Relaxed structures from a DFT study of these cases:
- C in place of one Rh atom in the top plane of the stepped Rh(211) surface
- C in place of one Rh atom 0.7 Å below the stepped Rh(211) surface
- C in place of one Rh atom 2.2 Å below the stepped Rh(211) surface
- C in place of one Rh atom 4.5 Å below the stepped Rh(211) surface

They can include metastable forms, forms that only their symmetry keeps from distorting, and reference structures, such as a clean host or a free molecule. Many lattices were held, and may come from another functional. Learned potentials proposed many of the starting structures, and made any amorphous part.

A slab (1 C and 55 Rh atoms), relaxed in rev-vdW-DF2 with the first 16 atoms held:
56
Lattice="8.5123 0 0 -1.7025 8.3403 0 0 0 23.6" pbc="T T F"
Rh 4.256 1.738 5.5
Rh 5.959 3.823 5.5
Rh -0.851 5.908 5.5
Rh 0.851 7.993 5.5
Rh 6.81 1.39 6.277
Rh 0 3.475 6.277
Rh 1.702 5.56 6.277
Rh 3.405 7.645 6.277
Rh 0.851 1.042 7.054
Rh 2.554 3.128 7.054
Rh 4.256 5.213 7.054
Rh 5.959 7.298 7.054
Rh 3.405 0.695 7.831
Rh 5.107 2.78 7.831
Rh 6.81 4.865 7.831
Rh 0 6.95 7.831
Rh 5.977 0.338 8.579
Rh 7.676 2.414 8.577
Rh 0.866 4.504 8.58
Rh 2.569 6.591 8.586
Rh 1.715 2.077 9.372
Rh 3.417 4.166 9.376
Rh 5.12 6.242 9.373
Rh -1.697 8.328 9.373
Rh 4.268 1.733 10.14
Rh 5.971 3.813 10.142
Rh -0.849 5.898 10.141
Rh 0.86 7.987 10.141
Rh 6.814 1.385 10.915
Rh 0.012 3.477 10.901
Rh 1.698 5.561 10.913
Rh 3.411 7.637 10.888
Rh 0.857 1.036 11.668
Rh 2.543 3.129 11.687
Rh 4.254 5.215 11.689
Rh 5.96 7.313 11.696
Rh 3.405 0.696 12.447
Rh -0.013 6.965 12.448
Rh 5.098 2.782 12.467
Rh 6.805 4.867 12.452
Rh 5.966 0.332 13.236
Rh 7.63 2.427 13.226
Rh 0.858 4.524 13.217
Rh 2.574 6.599 13.204
Rh 5.12 6.254 14.049
Rh 1.799 2.083 14.057
Rh 3.419 4.166 14.066
Rh 6.792 8.319 14.127
Rh 4.303 1.726 14.734
Rh 5.926 3.861 14.729
Rh -0.875 5.907 14.731
Rh 0.891 7.962 14.745
C 0.051 1.764 14.892
Rh 3.359 7.622 15.435
Rh 1.672 5.574 15.452
Rh -0.03 3.562 15.553

A slab (1 C and 55 Rh atoms), relaxed in rev-vdW-DF2 with the first 16 atoms held:
56
Lattice="8.5123 0 0 -1.7025 8.3403 0 0 0 23.6" pbc="T T F"
Rh 4.256 1.738 5.5
Rh 5.959 3.823 5.5
Rh -0.851 5.908 5.5
Rh 0.851 7.993 5.5
Rh 6.81 1.39 6.277
Rh 0 3.475 6.277
Rh 1.702 5.56 6.277
Rh 3.405 7.645 6.277
Rh 0.851 1.042 7.054
Rh 2.554 3.128 7.054
Rh 4.256 5.213 7.054
Rh 5.959 7.298 7.054
Rh 3.405 0.695 7.831
Rh 5.107 2.78 7.831
Rh 6.81 4.865 7.831
Rh 0 6.95 7.831
Rh 5.977 0.333 8.58
Rh 7.679 2.418 8.58
Rh 0.87 4.504 8.579
Rh 2.571 6.587 8.579
Rh 1.717 2.075 9.373
Rh 3.417 4.16 9.377
Rh 5.12 6.243 9.373
Rh -1.69 8.33 9.373
Rh 4.263 1.726 10.144
Rh 5.971 3.818 10.144
Rh -0.847 5.901 10.139
Rh 0.859 7.99 10.139
Rh 6.821 1.381 10.886
Rh 0.002 3.477 10.887
Rh 1.696 5.566 10.915
Rh 3.404 7.643 10.887
Rh 0.846 1.046 11.687
Rh 2.552 3.131 11.697
Rh 4.253 5.214 11.697
Rh 5.955 7.302 11.688
Rh 5.084 2.799 12.441
Rh -0.002 6.952 12.436
Rh 3.384 0.697 12.455
Rh 6.804 4.885 12.455
Rh 0.85 4.494 13.206
Rh 2.576 6.609 13.206
Rh 5.994 0.288 13.27
Rh 7.726 2.41 13.271
Rh 1.702 2.082 14.05
Rh 5.111 6.256 14.05
Rh -1.647 8.295 14.01
Rh 3.397 4.177 14.079
C 5.959 2.085 14.159
Rh -0.852 5.913 14.734
Rh 0.845 7.993 14.734
Rh 4.181 1.694 14.867
Rh 5.986 3.905 14.867
Rh 1.654 5.599 15.449
Rh 0.1 3.593 15.501
Rh 3.309 7.524 15.501

A slab (1 C and 55 Rh atoms), relaxed in rev-vdW-DF2 with the first 16 atoms held:
56
Lattice="8.5123 0 0 -1.7025 8.3403 0 0 0 23.6" pbc="T T F"
Rh 4.256 1.738 5.5
Rh 5.959 3.823 5.5
Rh -0.851 5.908 5.5
Rh 0.851 7.993 5.5
Rh 6.81 1.39 6.277
Rh 0 3.475 6.277
Rh 1.702 5.56 6.277
Rh 3.405 7.645 6.277
Rh 0.851 1.042 7.054
Rh 2.554 3.128 7.054
Rh 4.256 5.213 7.054
Rh 5.959 7.298 7.054
Rh 3.405 0.695 7.831
Rh 5.107 2.78 7.831
Rh 6.81 4.865 7.831
Rh 0 6.95 7.831
Rh 5.976 0.333 8.579
Rh 7.682 2.418 8.573
Rh 0.869 4.503 8.585
Rh 2.572 6.585 8.573
Rh 1.711 2.07 9.377
Rh 3.421 4.165 9.377
Rh 5.117 6.25 9.376
Rh -1.695 8.332 9.376
Rh 4.271 1.726 10.119
Rh 5.968 3.827 10.126
Rh 0.849 7.983 10.126
Rh -0.849 5.906 10.156
Rh 6.808 1.388 10.903
Rh -0.002 3.473 10.912
Rh 1.704 5.563 10.912
Rh 3.407 7.647 10.903
Rh 0.834 1.026 11.691
Rh 2.527 3.149 11.675
Rh 4.269 5.232 11.691
Rh 5.963 7.294 11.696
Rh 3.426 0.655 12.483
Rh 5.151 2.767 12.483
Rh 6.791 4.867 12.456
Rh -0.005 6.969 12.456
Rh 5.98 0.33 13.22
Rh 7.684 2.411 13.226
Rh 0.836 4.53 13.239
Rh 2.579 6.585 13.226
C 3.397 2.439 13.408
Rh 5.129 6.248 14.077
Rh -1.691 8.32 14.077
Rh 1.65 2.034 14.18
Rh 3.445 4.232 14.18
Rh 6.015 3.84 14.756
Rh -0.861 5.915 14.769
Rh 0.846 7.934 14.756
Rh 6.705 1.384 15.419
Rh 3.39 7.749 15.419
Rh -0.036 3.512 15.484
Rh 1.659 5.588 15.484

A slab (1 C and 55 Rh atoms), relaxed in rev-vdW-DF2 with the first 16 atoms held:
56
Lattice="8.5123 0 0 -1.7025 8.3403 0 0 0 23.6" pbc="T T F"
Rh 4.256 1.738 5.5
Rh 5.959 3.823 5.5
Rh -0.851 5.908 5.5
Rh 0.851 7.993 5.5
Rh 6.81 1.39 6.277
Rh 0 3.475 6.277
Rh 1.702 5.56 6.277
Rh 3.405 7.645 6.277
Rh 0.851 1.042 7.054
Rh 2.554 3.128 7.054
Rh 4.256 5.213 7.054
Rh 5.959 7.298 7.054
Rh 3.405 0.695 7.831
Rh 5.107 2.78 7.831
Rh 6.81 4.865 7.831
Rh 0 6.95 7.831
Rh 5.976 0.337 8.584
Rh 7.685 2.42 8.572
Rh 0.876 4.509 8.583
Rh 2.578 6.594 8.583
Rh 1.717 2.078 9.377
Rh 3.424 4.16 9.373
Rh 5.115 6.249 9.374
Rh -1.687 8.335 9.373
Rh 5.967 3.82 10.126
Rh -0.844 5.905 10.141
Rh 0.855 7.978 10.128
Rh 4.255 1.729 10.158
Rh 6.819 1.401 10.89
Rh 0.005 3.488 10.907
Rh 1.714 5.569 10.903
Rh 3.4 7.657 10.917
Rh 0.864 1.048 11.687
Rh 2.558 3.139 11.692
Rh 4.25 5.223 11.687
Rh 5.962 7.303 11.677
Rh 6.795 4.863 12.431
Rh -0.007 6.951 12.43
Rh 3.436 0.723 12.55
Rh 5.098 2.78 12.462
Rh 6.018 0.347 13.186
Rh 7.67 2.439 13.192
Rh 0.875 4.519 13.219
Rh 2.599 6.613 13.284
Rh 3.439 4.205 14.015
Rh 5.119 6.245 14.017
Rh 6.81 8.298 14.017
Rh 1.752 2.132 14.123
C 3.417 1.249 14.558
Rh 5.934 3.79 14.702
Rh -0.922 5.863 14.734
Rh 0.723 7.847 14.773
Rh 4.826 0.342 15.399
Rh 7.078 1.43 15.473
Rh -0.047 3.544 15.478
Rh 1.627 5.521 15.467

A slab (1 C and 55 Rh atoms), relaxed in rev-vdW-DF2 with the first 16 atoms held:
56
Lattice="8.5123 0 0 -1.7025 8.3403 0 0 0 23.6" pbc="T T F"
Rh 4.256 1.738 5.5
Rh 5.959 3.823 5.5
Rh -0.851 5.908 5.5
Rh 0.851 7.993 5.5
Rh 6.81 1.39 6.277
Rh 0 3.475 6.277
Rh 1.702 5.56 6.277
Rh 3.405 7.645 6.277
Rh 0.851 1.042 7.054
Rh 2.554 3.128 7.054
Rh 4.256 5.213 7.054
Rh 5.959 7.298 7.054
Rh 3.405 0.695 7.831
Rh 5.107 2.78 7.831
Rh 6.81 4.865 7.831
Rh 0 6.95 7.831
Rh 5.975 0.329 8.582
Rh 7.678 2.416 8.585
Rh 0.871 4.505 8.585
Rh 2.575 6.59 8.582
Rh 1.712 2.077 9.376
Rh 3.418 4.163 9.368
Rh 5.115 6.249 9.379
Rh -1.693 8.329 9.368
Rh 4.265 1.733 10.141
Rh 5.967 3.82 10.134
Rh -0.847 5.9 10.134
Rh 0.857 7.985 10.141
Rh 6.813 1.39 10.896
Rh -0.007 3.481 10.917
Rh 1.703 5.557 10.896
Rh 3.411 7.64 10.916
Rh 0.856 1.046 11.692
Rh 2.551 3.123 11.693
Rh 4.253 5.209 11.683
Rh 5.962 7.302 11.683
Rh 6.803 4.87 12.437
Rh 3.422 0.681 12.456
Rh 5.083 2.769 12.456
Rh 0.006 6.976 12.456
Rh 7.656 2.414 13.208
Rh 0.868 4.526 13.208
Rh 5.968 0.312 13.253
Rh 2.59 6.601 13.253
Rh 3.434 4.21 14.023
Rh 5.128 6.239 14.005
Rh 6.777 8.304 14.023
Rh 1.678 2.105 14.08
Rh 5.954 3.848 14.732
Rh -0.877 5.907 14.732
Rh 4.364 1.756 14.803
Rh 0.855 7.884 14.803
C 2.685 1.283 15.496
Rh 6.886 1.477 15.459
Rh -0.069 3.532 15.462
Rh 1.632 5.468 15.459

A slab (1 C and 55 Rh atoms), relaxed in rev-vdW-DF2 with the first 16 atoms held:
56
Lattice="8.5123 0 0 -1.7025 8.3403 0 0 0 23.6" pbc="T T F"
Rh 4.256 1.738 5.5
Rh 5.959 3.823 5.5
Rh -0.851 5.908 5.5
Rh 0.851 7.993 5.5
Rh 6.81 1.39 6.277
Rh 0 3.475 6.277
Rh 1.702 5.56 6.277
Rh 3.405 7.645 6.277
Rh 0.851 1.042 7.054
Rh 2.554 3.128 7.054
Rh 4.256 5.213 7.054
Rh 5.959 7.298 7.054
Rh 3.405 0.695 7.831
Rh 5.107 2.78 7.831
Rh 6.81 4.865 7.831
Rh 0 6.95 7.831
Rh 5.979 0.331 8.583
Rh 7.675 2.415 8.581
Rh 0.862 4.509 8.581
Rh 2.574 6.593 8.581
Rh 1.717 2.079 9.372
Rh 3.414 4.157 9.372
Rh 5.115 6.25 9.376
Rh -1.696 8.334 9.376
Rh 4.275 1.722 10.145
Rh 5.967 3.813 10.138
Rh -0.844 5.902 10.142
Rh 0.863 7.986 10.138
Rh 6.815 1.38 10.932
Rh 0.003 3.473 10.9
Rh 1.705 5.557 10.9
Rh 3.415 7.642 10.932
Rh 0.838 1.047 11.681
Rh 2.559 3.123 11.698
Rh 4.249 5.224 11.681
Rh 5.939 7.314 11.681
Rh 6.795 4.882 12.434
Rh -0.019 6.961 12.434
Rh 3.432 0.693 12.451
Rh 5.115 2.755 12.451
Rh 7.655 2.423 13.2
Rh 0.87 4.502 13.208
Rh 2.562 6.611 13.2
Rh 0.036 0.003 14.042
Rh 5.112 6.22 14.042
Rh 1.713 2.064 14.062
Rh 3.427 4.164 14.062
Rh 4.271 1.725 14.667
Rh 5.953 3.822 14.707
Rh -0.81 5.874 14.726
Rh 0.851 7.999 14.707
C 5.179 7.934 14.991
Rh -0.029 3.486 15.437
Rh 1.686 5.586 15.437
Rh 6.764 1.469 15.463
Rh 3.319 7.675 15.463

A slab (1 C and 55 Rh atoms), relaxed in rev-vdW-DF2 with the first 16 atoms held:
56
Lattice="8.5123 0 0 -1.7025 8.3403 0 0 0 23.6" pbc="T T F"
Rh 4.256 1.738 5.5
Rh 5.959 3.823 5.5
Rh -0.851 5.908 5.5
Rh 0.851 7.993 5.5
Rh 6.81 1.39 6.277
Rh 0 3.475 6.277
Rh 1.702 5.56 6.277
Rh 3.405 7.645 6.277
Rh 0.851 1.042 7.054
Rh 2.554 3.128 7.054
Rh 4.256 5.213 7.054
Rh 5.959 7.298 7.054
Rh 3.405 0.695 7.831
Rh 5.107 2.78 7.831
Rh 6.81 4.865 7.831
Rh 0 6.95 7.831
Rh 5.973 0.329 8.579
Rh 7.678 2.42 8.581
Rh 0.87 4.506 8.587
Rh 2.575 6.591 8.58
Rh 1.715 2.077 9.37
Rh 3.421 4.159 9.376
Rh 5.117 6.243 9.374
Rh -1.691 8.326 9.369
Rh 4.265 1.728 10.148
Rh 5.964 3.814 10.146
Rh -0.846 5.906 10.14
Rh 0.862 7.987 10.139
Rh 6.819 1.384 10.876
Rh -0.007 3.486 10.906
Rh 1.71 5.558 10.887
Rh 3.404 7.643 10.907
Rh 0.851 1.031 11.676
Rh 2.547 3.127 11.688
Rh 4.249 5.215 11.696
Rh 5.958 7.305 11.685
Rh 6.804 4.881 12.448
Rh 0.005 6.952 12.442
Rh 3.389 0.688 12.467
Rh 5.079 2.791 12.455
Rh 7.723 2.431 13.197
Rh 0.866 4.529 13.208
Rh 5.967 0.26 13.274
Rh 2.58 6.608 13.257
Rh 1.696 2.083 14.026
Rh 5.119 6.24 14.002
Rh -1.662 8.297 14.032
Rh 3.383 4.189 14.06
C 5.973 2.025 14.266
Rh -0.848 5.911 14.738
Rh 0.849 7.98 14.725
Rh 4.132 1.711 14.862
Rh 5.945 3.923 14.865
Rh 1.642 5.565 15.447
Rh 0.042 3.56 15.484
Rh 7.151 1.406 15.644

A slab (1 C and 55 Rh atoms), relaxed in rev-vdW-DF2 with the first 16 atoms held:
56
Lattice="8.5123 0 0 -1.7025 8.3403 0 0 0 23.6" pbc="T T F"
Rh 4.256 1.738 5.5
Rh 5.959 3.823 5.5
Rh -0.851 5.908 5.5
Rh 0.851 7.993 5.5
Rh 6.81 1.39 6.277
Rh 0 3.475 6.277
Rh 1.702 5.56 6.277
Rh 3.405 7.645 6.277
Rh 0.851 1.042 7.054
Rh 2.554 3.128 7.054
Rh 4.256 5.213 7.054
Rh 5.959 7.298 7.054
Rh 3.405 0.695 7.831
Rh 5.107 2.78 7.831
Rh 6.81 4.865 7.831
Rh 0 6.95 7.831
Rh 5.996 0.352 8.616
Rh 7.664 2.395 8.616
Rh 0.864 4.505 8.569
Rh 2.569 6.593 8.569
Rh 8.5 0.01 9.358
Rh 1.705 2.088 9.355
Rh 3.419 4.159 9.381
Rh 5.105 6.252 9.355
Rh 4.304 1.726 10.148
Rh 5.98 3.778 10.148
Rh -0.852 5.911 10.134
Rh 0.847 7.993 10.134
Rh 0.001 3.499 10.874
Rh 1.704 5.559 10.901
Rh 3.382 7.639 10.874
Rh 0.897 1.075 11.649
Rh 5.936 7.247 11.649
Rh 2.553 3.13 11.693
Rh 4.253 5.213 11.693
Rh 3.401 0.707 12.439
Rh 5.098 2.788 12.428
Rh 6.798 4.867 12.439
Rh -0.003 6.952 12.448
C 7.716 0.65 12.561
Rh 5.892 0.353 13.237
Rh 7.643 2.497 13.237
Rh 0.87 4.506 13.213
Rh 2.569 6.587 13.213
Rh 1.741 2.095 14.097
Rh 3.41 4.166 14.056
Rh 5.105 6.216 14.097
Rh 8.504 0.007 14.26
Rh -0.854 5.897 14.729
Rh 0.861 7.997 14.729
Rh 4.255 1.743 14.751
Rh 5.952 3.823 14.752
Rh 6.731 1.455 15.536
Rh -0.01 3.513 15.476
Rh 1.679 5.579 15.461
Rh 3.366 7.648 15.475

A slab (1 C and 55 Rh atoms), relaxed in rev-vdW-DF2 with the first 16 atoms held:
56
Lattice="8.5123 0 0 -1.7025 8.3403 0 0 0 23.6" pbc="T T F"
Rh 4.256 1.738 5.5
Rh 5.959 3.823 5.5
Rh -0.851 5.908 5.5
Rh 0.851 7.993 5.5
Rh 6.81 1.39 6.277
Rh 0 3.475 6.277
Rh 1.702 5.56 6.277
Rh 3.405 7.645 6.277
Rh 0.851 1.042 7.054
Rh 2.554 3.128 7.054
Rh 4.256 5.213 7.054
Rh 5.959 7.298 7.054
Rh 3.405 0.695 7.831
Rh 5.107 2.78 7.831
Rh 6.81 4.865 7.831
Rh 0 6.95 7.831
Rh 6.002 0.253 8.606
Rh 7.763 2.409 8.606
Rh 0.873 4.504 8.589
Rh 2.572 6.585 8.589
Rh 1.725 2.071 9.402
Rh 3.398 4.176 9.398
Rh 5.126 6.236 9.402
Rh -1.68 8.322 9.414
C 6.035 2.023 9.465
Rh 4.239 1.69 10.226
Rh 6.002 3.849 10.226
Rh -0.835 5.9 10.159
Rh 0.863 7.979 10.159
Rh 1.71 5.554 10.927
Rh 0.044 3.479 10.952
Rh 3.41 7.601 10.952
Rh 0.822 1.047 11.702
Rh 2.568 3.121 11.728
Rh 4.265 5.2 11.728
Rh 5.948 7.326 11.702
Rh 3.405 0.687 12.483
Rh 5.12 2.77 12.505
Rh 6.818 4.867 12.483
Rh -0.01 6.958 12.465
Rh 5.987 0.363 13.187
Rh 7.652 2.401 13.187
Rh 0.877 4.504 13.245
Rh 2.573 6.58 13.245
Rh 1.715 2.064 14.081
Rh 3.422 4.157 14.084
Rh 5.131 6.247 14.081
Rh -1.697 8.336 14.053
Rh 4.26 1.729 14.77
Rh 5.967 3.82 14.77
Rh -0.84 5.91 14.758
Rh 0.852 7.982 14.758
Rh -0.029 3.491 15.448
Rh 3.383 7.671 15.448
Rh 6.776 1.418 15.451
Rh 1.682 5.577 15.484
